Relaxed structures from a DFT study of these cases:
- an O vacancy near the interface of amorphous SiO2 on amorphous InGaZnO4
- an O vacancy with added H near the interface of amorphous SiO2 on amorphous InGaZnO4

They can include metastable forms and reference structures, such as a clean host or a free molecule. Learned potentials proposed many of the starting structures, and made any amorphous part.

A periodic cell (Ga20HIn20O149Si35Zn20, net moment 1 μB), relaxed in r2SCAN:
245
Lattice="11 0 0 0 11 0 0 0 26.3236" pbc="T T T"
O 4.772 10.309 0.035
Si 9.32 10.083 0.12
O 7.63 9.984 0.191
O 9.782 0.556 0.432
O 6.738 1.901 0.391
O 1.558 7.487 0.508
Zn 8.853 2.151 0.609
O 4.654 3.746 0.561
Zn 0.464 5.791 0.591
Ga 6.285 0.171 0.738
O 2.168 2.519 0.729
O 2.125 10.449 0.807
In 5.413 5.801 0.925
O 9.562 6.026 1
O 6.661 7.466 1.15
O 10.004 9.04 1.185
In 8.643 7.563 1.928
Ga 0.917 8.722 1.91
Zn 3.003 3.894 1.98
In 1.898 1.014 2.198
O 9.053 3.243 2.18
O 1.069 4.743 2.199
O 6.048 10.8 2.498
O 4.301 5.414 2.671
Zn 4.616 9.389 2.713
O 2.7 8.466 2.837
Ga 10.694 3.624 2.868
O 10.954 7.481 3.091
O 0.733 10.262 3.135
O 6.007 2.862 3.166
O 0.463 2.033 3.345
O 3.505 10.942 3.339
O 3.145 2.555 3.447
Zn 7.862 2.495 3.469
Zn 3.666 7.001 3.738
O 8.16 8.558 3.693
Ga 5.561 4.532 3.782
O 7.022 5.653 3.908
Zn 0.803 5.917 3.905
Zn 7.399 10.299 3.869
In 5.03 1.227 4.01
O 8.556 0.838 4.23
Ga 2.239 9.851 4.159
O 5.133 8.231 4.262
O 10.369 4.534 4.512
In 10.636 0.618 4.66
In 9.96 8.184 4.801
O 2.421 6.146 4.937
Zn 6.832 7.422 4.881
Ga 2.537 2.227 5.164
O 6.162 10.913 5.291
O 1.741 0.577 5.414
O 4.772 4.6 5.449
In 8.407 4.955 5.37
O 7.288 3.17 5.593
O 2.656 9.022 5.713
O 10.602 9.843 5.771
O 4.236 1.904 5.923
O 8.595 6.968 5.883
Zn 5.024 9.331 5.965
O 0.195 6.995 6.11
O 10.095 1.863 6.324
O 1.861 3.565 6.312
Zn 10.849 3.658 6.334
Ga 3.162 4.995 6.28
In 7.904 1.237 6.352
Ga 1.898 7.532 6.505
Ga 5.648 3.526 6.727
O 6.212 7.966 6.945
O 9.431 4.779 7.316
In 1.98 10.495 7.262
O 3.032 6.403 7.446
Ga 9.996 6.634 7.51
O 8.174 10.515 7.486
Ga 4.497 0.988 7.64
O 6.128 1.85 7.618
Zn 10.034 9.823 7.625
O 4.237 10.166 7.571
O 6.576 4.923 7.687
O 4.002 3.91 7.896
Ga 7.519 8.838 7.899
O 1.559 8.615 8.171
O 2.741 1.27 8.262
Zn 10.342 1.653 8.344
Zn 5.643 6.618 8.321
O 9.216 8.129 8.318
Ga 2.368 3.063 8.405
O 8.48 2.232 8.489
O 0.297 10.987 8.495
Ga 7.972 4.046 8.593
O 0.54 3.233 8.784
O 0.349 6.155 8.794
Ga 6.81 1.499 9.414
In 2.278 6.968 9.393
O 4.359 7.644 9.479
O 6.853 9.134 9.615
O 5.04 0.729 9.696
Ga 10.782 4.675 9.683
In 4.762 9.63 9.705
Zn 4.835 4.139 9.776
O 6.607 3.32 9.957
O 8.947 4.81 10.001
Zn 0.892 9.616 9.96
O 3.102 3.069 10.24
O 6.315 6.147 10.435
O 3.51 5.578 10.57
O 2.785 10.118 10.669
In 3.088 1.125 10.812
O 7.693 0.766 10.874
In 8.389 9.734 10.862
O 10.383 10.355 10.986
O 1.377 7.988 11.094
Ga 7.94 5.845 11.232
O 0.556 4.971 11.344
Ga 4.795 6.777 11.268
Zn 2.392 4.314 11.522
O 9.875 2.481 11.636
O 9.03 7.243 11.699
In 7.838 2.734 11.767
Ga 10.712 0.87 11.991
O 4.758 8.527 12.026
O 1.336 1.767 12.242
O 5.853 2.478 12.448
In 0.133 6.891 12.369
O 7.588 4.66 12.607
Zn 10.824 3.746 12.718
In 2.696 8.969 12.669
O 3.75 0.816 12.803
O 7.587 9.489 12.79
O 4.52 5.718 13.075
Si 5.132 1.404 13.437
O 2.161 6.913 13.418
O 2.376 4.227 13.491
Zn 8.507 7.904 13.51
Ga 5.77 9.176 13.513
O 9.977 0.095 13.561
Zn 7.971 0.199 13.702
O 10.332 5.372 13.698
O 6.013 0.11 13.815
In 5.865 4.193 13.8
O 10.391 8.378 13.751
O 1.379 10.117 13.778
Si 3.084 5.681 13.915
In 2.445 2.088 14.045
O 8.161 2.112 14.077
Si 10.864 9.853 14.227
H 10.663 2.68 14.269
O 6.639 7.682 14.317
O 4.102 9.202 14.5
O 4.602 2.456 14.571
Si 9.364 2.537 15.062
Si 9.777 5.436 15.214
O 8.634 6.594 15.363
O 6.35 5.202 15.462
O 3.403 5.686 15.502
Si 6.976 6.652 15.544
O 9.123 4.018 15.643
O 10.404 9.984 15.797
O 1.876 1.95 15.949
Si 4.041 9.649 16.069
O 9.728 1.519 16.249
O 0.033 5.722 16.167
O 5.375 10.512 16.343
O 2.737 10.512 16.456
O 7.897 10.754 16.491
Si 9.502 10.971 16.701
O 4.366 3.732 16.983
Si 3.578 5.126 17.017
O 6.602 7.343 16.954
Si 2.392 0.97 17.112
O 4.154 8.394 17.071
Si 6.505 0.176 17.25
O 6.252 1.781 17.3
O 2.087 4.948 17.643
Si 0.573 5.524 17.663
Si 5.247 7.48 17.837
O 3.72 1.439 17.935
Si 4.916 2.525 17.886
O 4.466 6.077 17.988
O 1.239 0.857 18.231
O 9.879 10.746 18.246
O 0.558 7.008 18.31
O 10.589 4.546 18.501
O 6.479 10.608 18.766
Si 10.897 0.69 19.09
O 5.771 8.107 19.246
O 10.079 2.069 19.296
O 5.32 3.087 19.355
O 2.604 8.101 19.61
Si 1.156 7.387 19.747
Si 10.348 3.578 19.776
Si 5.883 9.611 19.886
O 4.351 9.954 20.309
O 3.131 4.022 20.425
O 0.269 0.042 20.512
O 0.175 8.409 20.524
Si 4.714 3.841 20.64
O 1.338 6.027 20.587
O 0.672 3.508 20.686
O 9.123 4.118 20.707
O 5.295 5.345 20.845
Si 3.348 8.82 20.865
Si 1.786 4.572 21.102
O 6.734 9.736 21.243
Si 0.626 9.727 21.368
O 4.083 7.648 21.724
O 2.205 9.584 21.717
O 4.987 2.979 21.977
Si 5.042 6.387 22.061
Si 8.834 3.96 22.294
O 6.505 6.941 22.413
O 7.551 3.022 22.534
O 1.935 4.702 22.695
O 6.091 0.81 22.843
O 8.922 8.027 22.847
O 10.862 9.8 22.765
Si 6.774 10.344 22.768
Si 6.116 2.409 22.981
O 10.173 3.412 23.01
O 8.554 5.401 23.038
O 8.358 10.593 23.067
Si 7.869 6.877 23.235
O 4.39 5.544 23.309
Si 9.448 9.463 23.425
O 6.121 9.346 23.832
Si 2.938 5.062 23.896
O 5.764 2.863 24.499
Si 10.586 3.436 24.585
O 2.383 6.362 24.7
O 0.758 2.35 24.818
O 2.984 3.705 24.794
O 7.59 6.927 24.838
O 9.682 9.413 25.01
O 3.01 0.934 25.121
O 2.844 9.094 25.07
O 10.924 4.928 25.171
O 9.152 3.165 25.333
Si 2.263 2.376 25.436
In 8.718 5.265 25.645
Si 2.763 7.583 25.704
In 6.198 8.462 25.654
Si 3.169 10.484 25.891
Si 5.95 3.209 26.073
O 4.315 7.285 26.184
O 6.875 4.553 26.274

A periodic cell (Ga20HIn20O149Si35Zn20, charge +3), relaxed in r2SCAN:
245
Lattice="11 0 0 0 11 0 0 0 26.3236" pbc="T T T"
O 6.897 4.538 0.014
O 4.73 10.27 0.094
O 7.62 9.982 0.248
Si 9.31 10.084 0.156
O 6.724 1.89 0.392
O 9.798 0.546 0.48
Zn 8.851 2.136 0.525
O 1.56 7.466 0.511
O 4.65 3.75 0.56
Zn 0.466 5.784 0.566
Ga 6.254 0.164 0.729
O 2.143 2.492 0.722
O 2.07 10.395 0.807
In 5.415 5.797 0.922
O 9.563 6.008 1.01
O 6.646 7.469 1.162
O 10.004 9.04 1.216
Zn 3.013 3.877 1.93
In 8.631 7.56 1.886
Ga 0.913 8.735 1.867
O 9.111 3.2 2.128
In 1.861 0.993 2.17
O 1.082 4.733 2.187
O 6.002 10.819 2.502
O 4.293 5.417 2.67
Zn 4.562 9.4 2.656
Ga 10.721 3.612 2.847
O 2.696 8.467 2.826
O 10.972 7.49 3.086
O 0.701 10.27 3.14
O 6.017 2.863 3.186
Zn 7.86 2.464 3.329
O 3.457 10.946 3.342
O 0.534 2.068 3.442
O 3.167 2.561 3.413
Zn 3.651 6.999 3.722
O 8.144 8.559 3.658
Ga 5.532 4.528 3.778
Zn 0.815 5.918 3.85
Zn 7.373 10.296 3.819
O 6.995 5.649 3.869
In 4.992 1.232 3.97
Ga 2.208 9.834 4.145
O 8.528 0.848 4.181
O 5.117 8.247 4.247
O 10.361 4.528 4.489
In 10.6 0.61 4.642
Zn 6.821 7.427 4.812
In 9.942 8.179 4.761
O 2.401 6.145 4.934
Ga 2.449 2.21 5.079
In 8.407 4.954 5.279
O 6.162 10.934 5.285
O 1.682 0.562 5.442
O 4.75 4.615 5.456
O 7.271 3.217 5.646
O 2.587 9.009 5.706
O 8.557 6.96 5.839
O 10.459 9.86 5.764
O 4.16 1.893 5.859
Zn 5.015 9.318 5.926
O 0.152 7.005 6.095
In 7.838 1.222 6.272
O 10.015 1.847 6.324
O 1.812 3.537 6.294
Zn 10.797 3.636 6.297
Ga 3.119 4.976 6.264
Ga 1.862 7.509 6.485
Ga 5.635 3.555 6.719
O 6.191 7.995 6.971
O 9.383 4.794 7.277
In 1.931 10.474 7.258
Ga 4.466 0.97 7.491
O 2.954 6.366 7.455
Ga 9.943 6.653 7.469
O 4.201 10.15 7.514
O 6.077 1.865 7.561
Zn 9.974 9.85 7.619
O 8.095 10.605 7.606
O 6.496 4.921 7.763
O 3.931 3.881 7.882
Ga 7.488 8.876 7.913
O 1.515 8.619 8.171
O 2.739 1.256 8.258
Zn 10.262 1.64 8.325
Ga 2.275 3.047 8.337
Zn 5.63 6.631 8.31
O 9.176 8.148 8.282
O 8.421 2.28 8.537
Ga 7.98 4.088 8.509
O 0.244 10.986 8.522
O 0.451 3.232 8.74
O 0.281 6.18 8.789
Ga 6.794 1.5 9.319
In 2.205 6.983 9.379
O 4.309 7.618 9.453
O 5.069 0.652 9.591
In 4.744 9.585 9.624
Zn 4.706 4.162 9.725
Ga 10.741 4.689 9.653
O 6.834 9.085 9.652
O 6.407 3.259 10.007
O 8.897 4.815 9.961
Zn 0.817 9.683 9.999
O 2.896 3.072 10.231
O 6.282 6.167 10.454
In 3.255 1.115 10.56
O 3.445 5.58 10.587
O 2.749 10.143 10.646
O 7.508 0.774 10.888
In 8.305 9.819 10.895
O 1.309 8.023 11.094
O 10.307 10.45 11.088
Ga 7.936 5.878 11.172
Ga 4.742 6.8 11.231
O 0.482 4.949 11.344
Zn 2.333 4.327 11.573
In 7.542 2.732 11.735
O 9.035 7.234 11.71
O 9.557 2.443 11.782
O 4.672 8.539 12
Ga 10.465 0.902 12.225
In 0.107 6.877 12.374
O 3.569 1.115 12.62
O 7.629 4.684 12.57
In 2.619 9.009 12.634
Zn 10.633 3.743 12.677
O 7.511 9.449 12.811
O 5.719 2.657 12.896
O 0.715 2.086 12.983
O 4.523 5.895 13.08
O 2.118 6.954 13.433
O 2.504 4.279 13.533
Zn 8.476 7.893 13.49
Ga 5.701 9.113 13.477
O 5.842 0.084 13.602
Si 4.895 1.387 13.55
O 10.333 5.332 13.735
O 1.26 10.171 13.713
O 9.755 10.995 13.72
Zn 7.781 0.131 13.841
In 5.947 4.524 13.761
O 10.355 8.323 13.828
Si 3.097 5.772 13.94
In 2.337 2.182 14.155
O 6.642 7.632 14.346
Si 10.795 9.814 14.275
O 7.924 2.025 14.428
O 4.066 9.212 14.509
O 4.215 1.885 14.922
Si 9.842 5.465 15.257
O 8.677 6.578 15.443
Si 8.912 2.486 15.524
O 3.476 5.767 15.515
O 6.435 5.198 15.564
Si 7.027 6.681 15.627
O 9.247 3.993 15.718
O 10.502 9.971 15.891
Si 4.099 9.681 16.072
O 1.736 1.98 16.246
O 0.107 5.728 16.185
O 5.471 10.519 16.282
O 9.841 1.514 16.369
H 0.803 2.113 16.478
O 2.807 10.583 16.477
O 7.965 10.794 16.54
Si 9.569 10.897 16.806
O 4.405 3.757 16.951
Si 3.636 5.173 17.026
O 6.647 7.405 17.004
O 4.207 8.461 17.111
Si 6.531 0.185 17.275
Si 2.479 0.903 17.339
O 6.322 1.81 17.28
O 2.143 4.966 17.632
Si 0.633 5.55 17.7
Si 4.997 2.591 17.89
Si 5.284 7.53 17.891
O 3.806 1.486 18.013
O 4.521 6.113 17.997
O 0.593 7.028 18.342
O 9.932 10.704 18.344
O 1.322 0.73 18.422
O 10.653 4.517 18.478
O 6.465 10.633 18.778
Si 10.92 0.65 19.237
O 10.142 2.063 19.276
O 5.417 3.174 19.332
O 5.805 8.136 19.297
O 2.635 8.12 19.65
Si 10.402 3.578 19.785
Si 1.192 7.395 19.793
Si 5.9 9.641 19.939
O 4.367 9.978 20.343
O 3.18 4.005 20.386
Si 4.764 3.872 20.641
O 1.379 6.002 20.573
O 0.214 8.406 20.585
O 0.214 0.04 20.673
O 0.732 3.482 20.671
O 9.167 4.124 20.684
O 5.302 5.383 20.862
Si 3.372 8.84 20.914
Si 1.844 4.552 21.093
O 6.771 9.784 21.27
Si 0.649 9.702 21.475
O 4.095 7.667 21.773
O 2.237 9.61 21.765
O 5.03 2.985 21.957
Si 5.054 6.403 22.099
Si 8.863 3.974 22.277
O 6.513 6.968 22.439
O 7.585 3.031 22.505
O 1.993 4.676 22.681
Si 6.819 10.375 22.805
O 6.13 0.835 22.885
O 8.928 8.032 22.868
O 10.916 9.735 22.884
Si 6.155 2.434 22.981
O 10.211 3.432 22.977
O 8.57 5.407 23.022
O 8.408 10.607 23.09
Si 7.883 6.876 23.246
O 4.419 5.538 23.341
Si 9.46 9.448 23.474
Si 2.968 5.028 23.907
O 6.157 9.38 23.868
O 5.802 2.916 24.492
Si 10.591 3.426 24.558
O 2.388 6.311 24.724
O 0.746 2.327 24.806
O 2.994 3.661 24.791
O 7.597 6.905 24.852
O 2.991 0.893 25.139
O 2.835 9.059 25.066
O 9.642 9.383 25.062
O 10.918 4.907 25.177
O 9.134 3.154 25.271
Si 2.25 2.342 25.423
In 8.723 5.247 25.642
Si 2.764 7.55 25.702
In 6.206 8.445 25.654
Si 3.137 10.442 25.897
Si 5.956 3.215 26.076
O 4.32 7.272 26.187

A periodic cell (Ga20HIn20O149Si35Zn20, charge +3), relaxed in r2SCAN:
245
Lattice="11 0 0 0 11 0 0 0 26.3236" pbc="T T T"
Si 9.328 10.079 0.136
O 4.716 10.258 0.12
O 7.637 9.977 0.239
O 6.737 1.883 0.424
O 9.823 0.532 0.504
Zn 8.87 2.113 0.485
Zn 0.47 5.777 0.54
O 1.572 7.449 0.514
O 4.659 3.728 0.582
Ga 6.256 0.147 0.721
O 2.119 2.479 0.717
O 2.049 10.37 0.805
In 5.424 5.784 0.926
O 9.569 5.988 1.004
O 6.656 7.456 1.159
O 10.021 9.021 1.18
Ga 0.917 8.742 1.845
Zn 3.007 3.871 1.911
In 8.645 7.557 1.863
O 9.131 3.202 2.081
In 1.826 0.983 2.157
O 1.085 4.739 2.179
O 5.981 10.83 2.497
Zn 4.533 9.419 2.645
O 4.278 5.426 2.664
Ga 10.723 3.623 2.832
O 2.679 8.478 2.834
O 10.959 7.5 3.073
O 0.674 10.278 3.137
Zn 7.851 2.441 3.215
O 6.025 2.872 3.236
O 3.424 10.958 3.337
O 3.161 2.575 3.402
O 0.533 2.086 3.457
O 8.139 8.582 3.623
Zn 3.645 7.011 3.72
Ga 5.506 4.541 3.783
O 6.971 5.665 3.836
Zn 0.813 5.936 3.825
Zn 7.349 10.306 3.808
In 4.958 1.244 3.966
O 8.501 0.872 4.154
Ga 2.178 9.847 4.15
O 5.102 8.27 4.255
O 10.345 4.54 4.472
In 10.568 0.631 4.643
In 9.926 8.208 4.736
Zn 6.809 7.456 4.777
O 2.381 6.173 4.933
Ga 2.407 2.224 5.053
In 8.394 4.979 5.224
O 6.14 10.954 5.274
O 1.643 0.577 5.44
O 4.723 4.642 5.455
O 7.256 3.284 5.744
O 2.569 9.031 5.714
O 4.111 1.901 5.848
O 8.525 6.983 5.801
O 10.447 9.877 5.76
Zn 4.987 9.338 5.946
O 0.121 7.037 6.084
In 7.774 1.25 6.236
O 9.955 1.877 6.32
O 1.772 3.554 6.273
Zn 10.766 3.652 6.288
Ga 3.086 4.997 6.261
Ga 1.83 7.533 6.482
Ga 5.597 3.601 6.741
O 6.168 8.052 7.009
O 9.367 4.863 7.266
In 1.878 10.496 7.263
Ga 4.393 1.004 7.49
O 2.876 6.37 7.469
Ga 9.905 6.722 7.45
O 4.167 10.183 7.532
O 6.019 1.877 7.565
Zn 9.946 9.873 7.612
O 8.09 10.66 7.564
O 3.882 3.893 7.845
O 6.436 4.976 7.797
Ga 7.444 8.967 7.944
O 1.462 8.651 8.173
O 2.669 1.273 8.252
Zn 10.181 1.65 8.312
Ga 2.217 3.062 8.305
O 9.118 8.19 8.273
Ga 7.979 4.169 8.398
Zn 5.643 6.718 8.373
O 0.19 0.014 8.544
O 8.381 2.385 8.598
O 0.391 3.268 8.706
O 0.201 6.246 8.81
Ga 6.658 1.553 9.33
In 2.163 7.029 9.383
O 4.251 7.688 9.476
Ga 10.705 4.727 9.634
O 4.962 0.708 9.658
Zn 4.637 4.197 9.682
O 6.806 9.214 9.681
In 4.694 9.649 9.663
O 6.272 3.282 10.034
O 8.833 4.732 10.032
Zn 0.773 9.711 10.043
O 2.856 3.106 10.186
O 6.284 6.31 10.4
In 3.101 1.159 10.623
O 3.44 5.613 10.554
O 7.639 0.912 10.748
O 2.689 10.179 10.722
In 8.275 9.952 10.942
O 1.293 8.026 11.113
Ga 7.88 5.971 11.2
Ga 4.724 6.824 11.239
O 10.3 10.487 11.151
In 7.904 2.976 11.341
O 0.458 4.955 11.313
Zn 2.322 4.368 11.521
O 9.042 7.264 11.713
O 4.673 8.547 12.039
Ga 10.586 0.861 12.35
O 9.558 2.407 12.36
In 0.094 6.874 12.392
O 7.49 4.739 12.518
O 3.814 1.17 12.606
O 1.077 1.973 12.596
Zn 10.906 3.698 12.747
In 2.62 8.979 12.687
O 6.425 2.349 12.858
O 7.505 9.51 12.857
O 4.485 5.81 13.056
Si 5.153 1.428 13.463
O 2.364 4.312 13.483
O 2.118 6.96 13.457
Zn 8.482 7.917 13.495
Ga 5.694 9.092 13.546
H 7.133 2.233 13.632
O 10.375 5.308 13.723
In 5.847 4.37 13.779
O 1.277 10.135 13.764
O 9.823 10.984 13.84
O 5.85 0.052 13.874
Si 3.069 5.747 13.944
O 10.36 8.306 13.861
In 2.492 2.24 14.118
Zn 7.854 10.973 14.159
O 6.672 7.619 14.339
Si 10.833 9.77 14.371
O 4.629 2.604 14.475
O 4.067 9.135 14.552
O 7.84 1.894 14.751
Si 9.878 5.437 15.245
O 8.694 6.531 15.424
O 6.459 5.147 15.509
O 3.476 5.66 15.505
Si 7.043 6.622 15.6
Si 8.967 2.443 15.663
O 9.302 3.952 15.688
O 1.928 1.944 16
O 10.51 9.878 15.98
Si 4.068 9.6 16.127
O 0.132 5.712 16.18
O 5.442 10.434 16.369
O 9.844 1.435 16.481
O 2.782 10.497 16.476
O 7.968 10.688 16.553
Si 9.582 10.826 16.886
O 4.413 3.68 16.982
Si 3.641 5.09 17.037
O 6.649 7.34 16.98
O 4.189 8.355 17.132
Si 2.426 0.943 17.158
Si 6.533 0.106 17.321
O 6.304 1.724 17.34
O 2.151 4.937 17.656
Si 0.638 5.51 17.701
Si 4.955 2.494 17.928
Si 5.298 7.446 17.89
O 3.768 1.398 17.968
O 4.553 6.022 17.996
O 1.247 0.799 18.244
O 0.587 6.988 18.345
O 9.909 10.657 18.431
O 10.636 4.497 18.475
O 6.527 10.549 18.821
Si 10.957 0.668 19.193
O 10.114 2.043 19.319
O 5.827 8.055 19.295
O 5.36 3.077 19.377
O 2.634 8.063 19.652
Si 10.391 3.561 19.785
Si 1.169 7.383 19.792
Si 5.92 9.554 19.952
O 4.387 9.901 20.342
O 3.174 4.072 20.41
O 0.208 8.441 20.542
O 0.382 0.078 20.613
O 1.313 6.017 20.632
O 0.726 3.484 20.671
Si 4.745 3.839 20.663
O 9.154 4.123 20.681
O 5.37 5.319 20.889
Si 3.379 8.774 20.912
Si 1.816 4.566 21.111
O 6.77 9.699 21.3
Si 0.685 9.721 21.433
O 4.104 7.596 21.764
O 2.256 9.537 21.784
O 4.972 2.959 21.996
Si 5.078 6.352 22.105
Si 8.844 3.965 22.267
O 7.548 3.045 22.506
O 6.518 6.953 22.473
O 1.972 4.652 22.705
O 6.12 0.814 22.847
O 10.902 9.789 22.817
Si 6.804 10.351 22.805
O 8.944 8.032 22.865
Si 6.131 2.41 22.98
O 10.192 3.405 22.96
O 8.583 5.399 23.033
O 8.388 10.603 23.094
Si 7.905 6.872 23.249
O 4.426 5.497 23.349
Si 9.472 9.464 23.442
Si 2.97 5 23.91
O 6.132 9.389 23.894
O 5.795 2.852 24.511
Si 10.588 3.41 24.533
O 2.4 6.284 24.736
O 0.741 2.309 24.789
O 2.999 3.637 24.804
O 7.633 6.912 24.86
O 9.68 9.415 25.032
O 2.981 0.871 25.148
O 2.84 9.039 25.07
O 9.13 3.14 25.248
O 10.917 4.888 25.164
Si 2.239 2.322 25.417
In 8.728 5.229 25.632
Si 2.775 7.529 25.703
In 6.217 8.422 25.65
Si 3.129 10.42 25.902
Si 5.957 3.194 26.082
O 4.331 7.257 26.19
O 6.892 4.527 26.317

A periodic cell (Ga20HIn20O149Si35Zn20, charge +3), relaxed in r2SCAN:
245
Lattice="11 0 0 0 11 0 0 0 26.3236" pbc="T T T"
Si 9.305 10.092 0.148
O 4.708 10.275 0.124
O 7.613 9.983 0.233
O 6.708 1.896 0.404
O 9.779 0.552 0.507
O 1.558 7.463 0.524
Zn 8.835 2.144 0.553
O 4.633 3.756 0.571
Zn 0.459 5.782 0.555
Ga 6.249 0.165 0.728
O 2.121 2.491 0.723
O 2.046 10.385 0.816
In 5.413 5.801 0.922
O 9.559 6.003 1.014
O 6.651 7.47 1.167
O 10.004 9.04 1.199
Zn 3.014 3.878 1.923
In 8.638 7.565 1.889
Ga 0.917 8.752 1.859
In 1.862 0.999 2.173
O 9.114 3.203 2.156
O 1.085 4.742 2.188
O 6.015 10.821 2.505
Zn 4.569 9.407 2.65
O 4.303 5.43 2.677
O 2.7 8.475 2.837
Ga 10.724 3.628 2.863
O 10.976 7.506 3.088
O 6.024 2.875 3.185
O 0.706 10.28 3.15
O 3.463 10.954 3.336
Zn 7.866 2.483 3.373
O 3.179 2.568 3.408
O 0.556 2.092 3.465
Zn 3.665 7.009 3.725
O 8.153 8.559 3.669
Ga 5.542 4.539 3.779
Zn 0.833 5.937 3.834
Zn 7.384 10.3 3.821
O 7.005 5.657 3.907
In 5.001 1.24 3.963
O 8.54 0.848 4.192
Ga 2.22 9.842 4.15
O 5.124 8.26 4.254
O 10.361 4.56 4.498
In 10.614 0.614 4.636
Zn 6.83 7.438 4.824
In 9.954 8.185 4.769
O 2.409 6.157 4.941
Ga 2.448 2.219 5.069
In 8.404 4.969 5.334
O 6.172 10.945 5.285
O 1.699 0.563 5.446
O 4.751 4.605 5.452
O 7.285 3.204 5.633
O 2.601 9.025 5.72
O 10.454 9.873 5.771
O 4.162 1.896 5.855
O 8.58 6.977 5.874
Zn 5.04 9.337 5.929
O 0.174 7.036 6.119
In 7.869 1.227 6.279
O 10.057 1.867 6.304
O 1.828 3.538 6.303
Zn 10.818 3.662 6.277
Ga 3.128 4.974 6.265
Ga 1.891 7.513 6.483
Ga 5.649 3.552 6.71
O 6.21 8.006 6.973
O 9.416 4.804 7.322
In 1.949 10.485 7.265
Ga 4.468 0.975 7.477
O 2.977 6.368 7.457
Ga 9.963 6.673 7.484
O 4.237 10.155 7.538
O 6.08 1.847 7.561
Zn 9.977 9.877 7.621
O 8.089 10.614 7.623
O 6.541 4.952 7.687
O 3.96 3.882 7.884
Ga 7.51 8.871 7.923
O 1.56 8.637 8.211
O 2.772 1.241 8.294
Zn 10.312 1.666 8.294
Zn 5.646 6.629 8.299
O 9.206 8.172 8.309
Ga 2.325 3.032 8.365
O 8.462 2.268 8.469
Ga 7.961 4.074 8.534
O 0.261 10.996 8.524
O 0.511 3.226 8.793
O 0.294 6.201 8.815
Ga 6.844 1.452 9.285
In 2.244 6.977 9.383
O 4.341 7.627 9.465
Ga 10.753 4.693 9.649
In 4.797 9.588 9.636
O 5.111 0.648 9.691
Zn 4.771 4.142 9.723
O 6.881 9.08 9.67
O 6.521 3.289 9.861
O 8.913 4.729 10.03
Zn 0.864 9.671 9.98
O 3.015 3.057 10.253
O 6.32 6.144 10.412
O 3.489 5.578 10.566
In 3.293 1.115 10.682
O 2.768 10.148 10.732
O 7.687 0.794 10.809
In 8.389 9.812 10.873
O 1.342 8.02 11.12
O 10.405 10.419 11.134
Ga 7.933 5.844 11.222
Ga 4.804 6.76 11.244
O 0.526 4.961 11.327
Zn 2.371 4.331 11.534
In 7.685 2.81 11.595
O 9.051 7.204 11.718
O 9.62 2.442 12.001
O 4.763 8.518 11.986
Ga 10.6 0.917 12.193
O 5.767 2.516 12.413
In 0.123 6.856 12.37
O 7.535 4.666 12.598
In 2.715 8.944 12.601
O 1.012 2.031 12.701
Zn 10.845 3.711 12.715
O 3.584 0.979 12.789
O 7.595 9.497 12.807
O 4.546 5.814 13.079
Si 5.037 1.437 13.392
O 2.162 6.999 13.439
O 2.425 4.351 13.501
Zn 8.469 7.864 13.485
Ga 5.761 9.147 13.466
O 5.894 0.1 13.652
O 9.887 0.059 13.739
Zn 7.862 0.207 13.747
O 10.375 5.306 13.723
In 5.831 4.221 13.792
O 10.362 8.355 13.79
Si 3.123 5.791 13.937
O 1.329 10.027 14.082
In 2.469 2.328 14.174
O 6.626 7.662 14.306
O 7.832 2.044 14.444
Si 10.699 9.794 14.394
O 4.079 9.201 14.464
O 4.611 2.471 14.593
H 1.853 10.27 14.899
Si 9.813 5.439 15.226
O 8.63 6.553 15.331
Si 8.835 2.481 15.547
O 6.387 5.163 15.472
O 3.444 5.763 15.518
Si 6.971 6.636 15.544
O 9.214 3.982 15.695
O 1.783 1.968 16.01
Si 4.077 9.669 16.036
O 10.335 9.912 15.966
O 0.033 5.76 16.191
O 2.72 10.553 16.288
O 5.372 10.592 16.268
O 9.675 1.477 16.419
O 7.856 10.726 16.617
O 6.602 7.353 16.936
Si 9.443 10.892 16.893
O 4.324 3.759 16.985
Si 3.576 5.181 17.041
Si 2.369 0.972 17.12
O 4.19 8.468 17.086
Si 6.437 0.205 17.297
O 6.259 1.83 17.291
O 2.082 5.012 17.643
Si 0.561 5.562 17.703
O 3.735 1.413 17.877
Si 4.893 2.556 17.888
Si 5.269 7.518 17.857
O 4.477 6.123 17.997
O 1.246 0.712 18.232
O 0.511 7.042 18.346
O 9.861 10.701 18.414
O 10.589 4.541 18.495
O 6.336 10.668 18.801
Si 10.94 0.669 19.179
O 10.142 2.067 19.276
O 5.798 8.14 19.252
O 5.278 3.09 19.358
O 2.567 8.092 19.652
Si 10.368 3.579 19.788
Si 1.101 7.414 19.796
Si 5.837 9.627 19.942
O 3.133 4.12 20.416
O 4.306 9.922 20.367
O 0.355 0.09 20.605
O 1.25 6.043 20.624
O 0.14 8.464 20.555
O 0.694 3.508 20.685
Si 4.701 3.857 20.659
O 9.119 4.098 20.69
O 5.35 5.328 20.879
Si 3.318 8.777 20.926
Si 1.773 4.604 21.12
O 6.717 9.766 21.271
Si 0.633 9.738 21.446
O 4.066 7.592 21.743
O 2.195 9.521 21.813
O 4.938 2.967 21.982
Si 5.053 6.36 22.096
Si 8.813 3.962 22.28
O 7.511 3.049 22.514
O 6.49 6.966 22.459
O 1.932 4.699 22.71
O 10.844 9.832 22.822
Si 6.752 10.367 22.803
O 6.066 0.829 22.87
O 8.911 8.046 22.87
Si 6.088 2.427 22.984
O 10.153 3.403 22.987
O 8.554 5.408 23.024
O 8.333 10.611 23.106
Si 7.874 6.88 23.245
O 4.399 5.505 23.338
Si 9.424 9.48 23.456
Si 2.945 5.017 23.913
O 6.085 9.38 23.873
O 5.753 2.888 24.506
Si 10.56 3.415 24.559
O 0.719 2.318 24.807
O 2.971 3.646 24.791
O 2.39 6.298 24.752
O 7.599 6.915 24.856
O 9.652 9.423 25.042
O 2.966 0.882 25.148
O 2.826 9.053 25.078
O 10.899 4.901 25.171
O 9.113 3.153 25.294
Si 2.223 2.333 25.423
In 8.711 5.249 25.644
Si 2.763 7.546 25.716
In 6.202 8.443 25.653
Si 3.121 10.435 25.908
Si 5.933 3.212 26.079
O 4.32 7.279 26.2
O 6.875 4.539 26.32
